Relaxed surfaces of In3AsP2 (Cc)

Miller indices refer to the conventional cell with roughly a = 7.4 Å, b = 12.8 Å, c = 7.4 Å, beta = 109.5°. A slab's termination, or an adsorbate's site, needn't be the most stable one. Unless it was free, the lattice is the bulk crystal's, which may come from another functional.

A (010) slab (4 As, 12 In and 8 P atoms), relaxed in r2SCAN+rVV10:
24
Lattice="7.2843 0 0 -2.4258 6.8701 0 0 0 24.8686" pbc="T T F"
As -0.07 2.691 6.889
P 2.391 6.093 6.947
In 7.017 0.211 7.646
In 2.202 3.693 7.668
In 3.697 0.019 9.107
In -1.128 3.437 9.207
P 3.74 2.57 9.328
P -1.12 6.002 9.295
P 0.082 2.582 11.331
As 2.498 6.018 11.306
In 0.117 0.024 11.395
In 2.516 3.385 11.446
In -1.126 3.385 13.423
In 3.759 0.024 13.473
P 3.724 2.582 13.537
As -1.144 6.018 13.563
P 0.098 2.57 15.541
P 2.522 6.002 15.573
In 2.514 3.437 15.661
In 0.055 0.019 15.761
In 3.374 0.211 17.222
In 5.844 3.693 17.201
P -1.251 6.093 17.921
As 3.572 2.691 17.98

A (101) slab (10 As, 30 In and 20 P atoms), relaxed in r2SCAN+rVV10 with the first 12 atoms held:
60
Lattice="11.8946 0 0 0 12.624 0 0 0 22.8401" pbc="T T F"
In 8.917 1.048 11.377
P 10.384 3.134 11.421
P 4.437 3.178 11.421
In 2.97 5.264 11.377
P 4.431 7.36 11.422
As 10.377 7.375 11.418
In 2.918 9.416 11.422
In 8.865 9.52 11.422
As 4.43 11.561 11.418
P 10.379 11.576 11.422
In 2.951 1.106 11.463
In 8.898 5.206 11.463
As 4.604 7.378 6.922
As 10.551 11.558 6.922
P 4.6 3.14 7.019
P 10.548 3.172 7.019
P 10.547 7.366 6.997
P 4.599 11.57 6.997
In 3.377 1.041 7.636
In 9.324 5.271 7.636
In 9.285 1.091 7.656
In 3.338 5.221 7.656
In 9.265 9.423 7.666
In 3.318 9.513 7.666
In 11.865 7.36 9.2
In 5.918 11.576 9.2
P 7.384 1.049 9.316
As 1.41 1.054 9.329
In 5.856 3.104 9.256
In 11.803 3.208 9.256
P 1.436 5.263 9.316
As 7.358 5.258 9.329
In 5.854 7.417 9.271
P 1.425 9.457 9.335
P 7.372 9.479 9.335
In 11.801 11.519 9.271
P 1.419 1.048 13.52
As 7.377 1.054 13.516
As 1.429 5.258 13.516
P 7.366 5.264 13.52
P 1.424 9.478 13.506
P 7.371 9.458 13.506
In 11.804 3.113 13.586
In 5.856 3.199 13.586
In 5.895 7.364 13.562
In 11.822 7.411 13.648
In 5.875 11.525 13.648
In 11.842 11.572 13.562
In 3.338 1.049 15.161
In 9.326 1.082 15.229
In 3.379 5.23 15.229
In 9.285 5.263 15.161
In 9.263 9.438 15.175
In 3.316 9.498 15.175
P 4.6 3.121 15.821
P 10.547 3.191 15.821
P 10.498 7.356 15.845
P 4.551 11.58 15.845
As 4.652 7.39 15.917
As 10.6 11.546 15.917

A (13-3) slab (10 As, 30 In and 20 P atoms), relaxed in r2SCAN+rVV10 with the first 12 atoms held:
60
Lattice="12.6205 0 0 -4.2065 11.9009 0 0 0 22.8495" pbc="T T F"
In 0.564 0.643 11.419
In 4.739 0.739 11.415
In 9.033 0.748 11.428
P -1.53 5.171 11.419
P 2.685 5.19 11.436
As 6.879 5.169 11.413
In 0.568 6.625 11.376
In 4.744 6.696 11.419
P -1.526 11.127 11.423
As 2.683 11.135 11.424
P 6.87 11.11 11.414
In 9.032 6.671 11.473
As 2.684 5.007 6.922
As 2.673 10.966 6.897
P -1.541 5.012 7.018
P 6.88 4.999 7.006
P -1.513 10.957 7.024
P 6.868 10.957 7.022
In 0.574 0.256 7.639
In 8.976 6.225 7.643
In 4.749 0.349 7.662
In 9.015 0.341 7.665
In 0.534 6.282 7.653
In 4.822 6.285 7.666
In 6.884 3.677 9.207
In 2.671 9.646 9.21
As 0.575 2.237 9.317
P 4.773 2.237 9.335
P 8.993 2.233 9.335
In 2.721 3.767 9.276
In 11.047 3.753 9.253
P 0.577 8.171 9.325
P 4.767 8.183 9.33
As 8.99 8.2 9.329
In -1.475 9.702 9.262
In 6.829 9.694 9.254
As 0.575 2.229 13.528
P 4.778 2.231 13.505
P 8.988 2.243 13.507
As 0.573 8.169 13.518
P 4.785 8.184 13.508
P 8.987 8.205 13.523
In 2.722 3.75 13.589
In 6.878 3.691 13.62
In 11.051 3.753 13.587
In -1.558 9.705 13.586
In 2.718 9.681 13.65
In 6.875 9.663 13.566
In 4.774 0.316 15.149
In 0.599 0.283 15.244
In 8.974 0.347 15.174
In 0.571 6.198 15.206
In 4.765 6.289 15.175
In 9.008 6.304 15.185
P -1.553 5.011 15.822
P 2.697 5.012 15.822
P -1.498 10.956 15.825
P 2.673 11.023 15.834
As 6.888 4.998 15.941
As 6.859 10.898 15.925

A (33-1) slab (10 As, 30 In and 20 P atoms), relaxed in r2SCAN+rVV10 with the first 12 atoms held:
60
Lattice="7.2878 0 0 -0.005 20.606 0 0 0 22.8409" pbc="T T F"
P 4.579 2.554 11.419
In 6.977 3.429 11.377
P 6.989 5.986 11.415
In 2.114 6.81 11.378
As 2.141 9.427 11.417
In 4.637 10.244 11.433
As 4.589 12.861 11.428
In 7.064 13.732 11.428
P 7.024 16.289 11.437
P 2.152 19.726 11.423
In 4.556 0 11.46
In 2.13 17.172 11.464
As 4.41 2.68 6.918
As 6.881 6.114 6.933
P 2.062 9.523 7.02
P 4.477 12.909 7.001
P 6.856 16.356 7.013
P 1.962 19.837 7.012
In 4.209 0.186 7.611
In 6.725 3.619 7.646
In 1.767 17.408 7.627
In 1.877 7.104 7.678
In 4.272 10.503 7.697
In 6.673 13.937 7.675
In 0.942 10.279 9.202
In 3.368 13.643 9.194
P 0.976 2.554 9.338
In 3.395 3.403 9.272
P 3.406 5.968 9.333
In 5.823 6.827 9.269
P 5.834 9.389 9.334
P 0.947 12.834 9.323
As 3.373 16.265 9.319
In 5.868 17.083 9.266
As 5.819 19.709 9.332
In 1.003 20.598 9.269
As 0.962 2.529 13.506
As 3.402 5.978 13.525
P 5.841 9.409 13.532
P 0.96 12.849 13.524
P 3.381 16.272 13.516
P 5.813 19.687 13.498
In 3.454 3.356 13.603
In 5.877 6.854 13.587
In 0.951 10.292 13.636
In 3.366 13.712 13.639
In 5.803 17.12 13.569
In 0.953 20.506 13.576
In 4.32 0.211 15.184
In 6.679 3.691 15.215
In 1.797 7.119 15.219
In 4.237 10.496 15.153
In 6.652 13.903 15.17
In 1.852 17.35 15.206
P 4.486 2.634 15.836
P 6.866 6.12 15.839
P 2.019 9.543 15.846
P 4.441 12.91 15.826
As 6.829 16.386 15.913
As 2.018 19.84 15.924
